Relaxed structures: LaOI on WTeSe

In the stack, the two sheets are strained by up to about 3% to share a cell.

The stack (I22La22O22Se18Te18W18), relaxed in r2SCAN+rVV10:
120
Lattice="9.1518 0 0 3.7885 20.2552 0 0 0 27.3159" pbc="T T F"
Te 7.187 0.374 7.013
Te 1.295 1.5 7.011
Te 4.557 2.625 7.009
Te 7.82 3.751 7.009
Te 1.93 4.878 7.011
Te 5.191 6.004 7.012
Te 8.452 7.129 7.014
Te 2.561 8.253 7.017
Te 5.823 9.376 7.017
Te 9.084 10.498 7.014
Te 3.193 11.622 7.01
Te 6.452 12.751 7.007
Te 9.713 13.88 7.005
Te 3.823 15.008 7.006
Te 7.085 16.133 7.011
Te 10.347 17.257 7.016
Te 4.457 18.379 7.017
Te 7.716 19.503 7.016
W 2.525 13.499 8.846
W 5.785 14.629 8.85
W 3.255 1.123 8.856
W 6.516 2.253 8.855
W 9.778 3.379 8.855
W 3.891 4.5 8.855
W 7.154 5.623 8.856
W 1.262 6.75 8.86
W 4.521 7.876 8.863
W 7.782 9.002 8.866
W 11.044 10.128 8.865
W 5.153 11.252 8.859
W 8.415 12.374 8.85
W 9.044 15.756 8.856
W 12.306 16.879 8.862
W 6.416 18.004 8.865
W 9.676 19.129 8.864
W 12.935 20.253 8.859
Se 6.459 12.76 10.449
Se 9.718 13.876 10.44
Se 3.821 14.995 10.449
Se 7.185 0.384 10.459
Se 1.291 1.505 10.454
Se 4.552 2.625 10.458
Se 7.819 3.75 10.464
Se 1.935 4.875 10.463
Se 5.198 5.997 10.46
Se 8.454 7.122 10.463
Se 2.56 8.251 10.469
Se 5.819 9.379 10.472
Se 9.082 10.506 10.472
Se 3.195 11.635 10.465
Se 7.083 16.122 10.465
Se 10.346 17.252 10.473
Se 4.456 18.38 10.473
Se 7.716 19.511 10.468
I 2.16 1.086 14.13
I 5.829 2.933 14.12
I 9.486 4.775 14.115
I 4.003 6.619 14.12
I 7.683 8.461 14.117
I 2.201 10.295 14.115
I 5.867 12.13 14.133
I 9.546 13.982 14.147
I 4.073 15.833 14.133
I 7.744 17.665 14.117
I 11.418 19.496 14.124
La 4.886 0.17 16.023
La 8.559 2.011 16.022
La 3.081 3.853 16.022
La 6.753 5.696 16.022
La 10.424 7.536 16.021
La 4.944 9.377 16.02
La 8.616 11.217 16.023
La 3.137 13.057 16.024
La 6.81 14.903 16.022
La 10.482 16.744 16.022
La 5.003 18.582 16.023
O 0.311 0.17 17.229
O 6.723 1.092 17.228
O 3.983 2.012 17.23
O 1.244 2.934 17.227
O 7.656 3.853 17.229
O 4.916 4.773 17.227
O 2.176 5.695 17.229
O 8.587 6.615 17.227
O 5.848 7.536 17.229
O 3.109 8.457 17.227
O 9.52 9.377 17.228
O 6.781 10.297 17.228
O 4.04 11.218 17.23
O 10.453 12.137 17.228
O 7.713 13.06 17.23
O 4.973 13.98 17.228
O 11.387 14.901 17.229
O 8.645 15.824 17.229
O 5.906 16.743 17.231
O 12.319 17.663 17.231
O 9.579 18.584 17.227
O 6.84 19.504 17.229
La 2.147 1.09 18.431
La 5.819 2.932 18.431
La 9.492 4.774 18.431
La 4.011 6.616 18.43
La 7.684 8.457 18.431
La 2.205 10.297 18.432
La 5.878 12.139 18.431
La 9.551 13.98 18.428
La 4.07 15.821 18.432
La 7.743 17.664 18.432
La 11.415 19.504 18.43
I 4.886 0.17 20.339
I 8.559 2.012 20.339
I 3.08 3.853 20.339
I 6.751 5.694 20.339
I 10.424 7.536 20.339
I 4.944 9.377 20.339
I 8.617 11.218 20.34
I 3.137 13.06 20.339
I 6.81 14.901 20.339
I 10.482 16.743 20.339
I 5.002 18.584 20.34
